Relaxed point defects in Co5Si12Mn2 (I4/mmm)

Each is one defect in a periodic cell, named by the atoms that it adds and removes. Nearby atoms may have rearranged, and its site needn't be the most stable one. Unless it was free, the lattice is the bulk crystal's, which may come from another functional.

One Mn vacancy (Co50Mn19Si120, net moment 3.2 μB), relaxed in r2SCAN:
189
Lattice="3.7661 -7.5322 0 -7.5322 -3.7661 0 0 0 -33.0827" pbc="T T T"
Co -3.763 -7.533 -33.069
Co 0.001 -7.529 -33.069
Co -3.767 -3.769 -33.069
Co -0.003 -3.765 -33.069
Co 0 0 -33.066
Si 1.883 -3.766 -31.752
Si -3.766 -1.883 -31.752
Si -3.765 -9.415 -31.741
Si -1.882 -7.527 -31.745
Si 1.882 -7.531 -31.741
Si -3.76 -5.651 -31.745
Si -0.006 -5.648 -31.745
Si -5.649 -3.767 -31.741
Si -1.884 -3.772 -31.745
Si -0.001 -1.884 -31.741
Co -1.874 -9.408 -30.394
Co -5.642 -5.658 -30.394
Co -1.883 -5.649 -30.377
Co 1.876 -5.64 -30.394
Co -1.892 -1.89 -30.394
Si -3.765 -9.411 -29.105
Si -1.871 -7.536 -29.091
Si 1.878 -7.531 -29.105
Si -3.77 -5.661 -29.091
Si 0.004 -5.637 -29.091
Si -5.644 -3.767 -29.105
Si -1.895 -3.763 -29.091
Si 1.883 -3.766 -29.09
Si -3.766 -1.883 -29.09
Si -0.001 -1.888 -29.105
Co 0 0 -27.772
Co -3.759 -7.559 -27.679
Co 0.027 -7.525 -27.679
Co -3.793 -3.773 -27.679
Co -0.007 -3.739 -27.679
Si -1.865 -7.522 -26.494
Si -3.756 -5.667 -26.494
Si -0.01 -5.631 -26.494
Si -1.901 -3.776 -26.494
Si 1.883 -3.766 -26.482
Si -3.766 -1.883 -26.482
Si -3.759 -9.489 -26.443
Si 1.957 -7.525 -26.443
Si -5.723 -3.773 -26.443
Si -0.007 -1.809 -26.443
Mn -3.715 -7.566 -24.86
Mn 0.034 -7.481 -24.86
Mn -3.8 -3.817 -24.86
Mn -0.051 -3.732 -24.86
Mn -1.839 -9.429 -24.776
Mn -5.663 -5.694 -24.776
Mn -1.883 -5.649 -24.777
Mn 1.897 -5.605 -24.776
Mn -1.928 -1.869 -24.776
Si -3.755 -9.423 -23.16
Si 1.89 -7.521 -23.16
Si -5.657 -3.777 -23.16
Si -0.011 -1.876 -23.16
Si -1.861 -7.535 -23.14
Si -3.769 -5.672 -23.14
Si 0.003 -5.627 -23.14
Si -1.905 -3.763 -23.14
Si 1.883 -3.766 -23.139
Si -3.766 -1.883 -23.139
Co -1.882 -9.426 -21.935
Co -5.66 -5.65 -21.935
Co -1.883 -5.649 -21.934
Co 1.894 -5.648 -21.935
Co -1.884 -1.873 -21.935
Si -3.762 -9.414 -20.529
Si -1.886 -7.537 -20.532
Si 1.882 -7.529 -20.529
Si 0.004 -5.652 -20.532
Si -3.771 -5.647 -20.532
Si -5.648 -3.77 -20.529
Si -1.881 -3.762 -20.532
Si 1.883 -3.766 -20.531
Si -3.766 -1.883 -20.531
Si -0.004 -1.885 -20.529
Co -3.768 -7.528 -19.244
Co -0.004 -7.534 -19.244
Co -3.762 -3.764 -19.244
Co 0.002 -3.771 -19.244
Co 0 0 -19.237
Si -3.766 -9.413 -17.886
Si -1.884 -7.531 -17.884
Si 1.88 -7.532 -17.886
Si -0.001 -5.65 -17.884
Si -3.765 -5.648 -17.884
Si -5.647 -3.766 -17.886
Si -1.882 -3.767 -17.884
Si 1.883 -3.766 -17.883
Si -3.766 -1.883 -17.883
Si 0 -1.886 -17.886
Co -1.883 -9.415 -16.562
Co -5.649 -5.649 -16.562
Co -1.883 -5.649 -16.558
Co 1.883 -5.65 -16.562
Co -1.883 -1.883 -16.562
Si -3.766 -9.416 -15.239
Si -1.883 -7.533 -15.238
Si 1.883 -7.532 -15.239
Si -3.767 -5.649 -15.238
Si 0.001 -5.649 -15.238
Si -5.649 -3.766 -15.239
Si -1.883 -3.765 -15.238
Si 1.883 -3.766 -15.239
Si -3.766 -1.883 -15.239
Si 0 -1.883 -15.239
Co -3.767 -7.532 -13.879
Co 0 -7.533 -13.879
Co -3.766 -3.765 -13.879
Co 0.001 -3.766 -13.879
Co 0 0 -13.878
Si -3.766 -9.415 -12.592
Si -1.883 -7.533 -12.593
Si 1.883 -7.532 -12.592
Si -3.766 -5.649 -12.593
Si 0 -5.649 -12.593
Si -5.649 -3.766 -12.592
Si -1.883 -3.766 -12.593
Si 1.883 -3.766 -12.592
Si -3.766 -1.883 -12.592
Si 0 -1.883 -12.592
Co -1.883 -9.415 -11.185
Co -5.649 -5.649 -11.185
Co -1.883 -5.649 -11.186
Co 1.883 -5.649 -11.185
Co -1.883 -1.883 -11.185
Si -3.766 -9.415 -9.974
Si -1.883 -7.532 -9.974
Si 1.883 -7.532 -9.974
Si -3.766 -5.649 -9.974
Si 0 -5.649 -9.974
Si -5.649 -3.766 -9.974
Si -1.883 -3.766 -9.974
Si 1.883 -3.766 -9.974
Si -3.766 -1.883 -9.974
Si 0 -1.883 -9.974
Mn -1.883 -9.415 -8.308
Mn -5.649 -5.649 -8.308
Mn -1.883 -5.649 -8.308
Mn 1.883 -5.649 -8.308
Mn -1.883 -1.883 -8.308
Mn -3.766 -7.532 -8.24
Mn 0 -7.532 -8.24
Mn -3.766 -3.766 -8.24
Mn 0 -3.766 -8.24
Mn 0 0 -8.238
Si -3.766 -9.415 -6.573
Si -1.883 -7.532 -6.573
Si 1.882 -7.532 -6.573
Si -3.766 -5.649 -6.573
Si 0 -5.649 -6.573
Si -5.649 -3.766 -6.573
Si -1.883 -3.767 -6.573
Si 1.883 -3.766 -6.573
Si -3.766 -1.883 -6.573
Si 0 -1.884 -6.573
Co -3.766 -7.532 -5.361
Co 0 -7.532 -5.361
Co -3.766 -3.766 -5.361
Co 0 -3.766 -5.361
Co 0 0 -5.363
Si -3.766 -9.415 -3.954
Si -1.883 -7.532 -3.954
Si 1.883 -7.532 -3.954
Si -3.766 -5.649 -3.954
Si 0 -5.649 -3.954
Si -5.649 -3.766 -3.954
Si -1.883 -3.766 -3.954
Si 1.883 -3.766 -3.954
Si -3.766 -1.883 -3.954
Si 0 -1.883 -3.954
Co -1.883 -9.416 -2.668
Co -5.649 -5.649 -2.668
Co -1.883 -5.649 -2.668
Co 1.883 -5.649 -2.668
Co -1.883 -1.883 -2.668
Si -3.766 -9.416 -1.307
Si -1.882 -7.533 -1.309
Si 1.884 -7.532 -1.307
Si -3.767 -5.65 -1.309
Si 0 -5.648 -1.309
Si -5.65 -3.766 -1.307
Si -1.884 -3.766 -1.309
Si 1.883 -3.766 -1.307
Si -3.766 -1.883 -1.307
Si 0 -1.882 -1.307
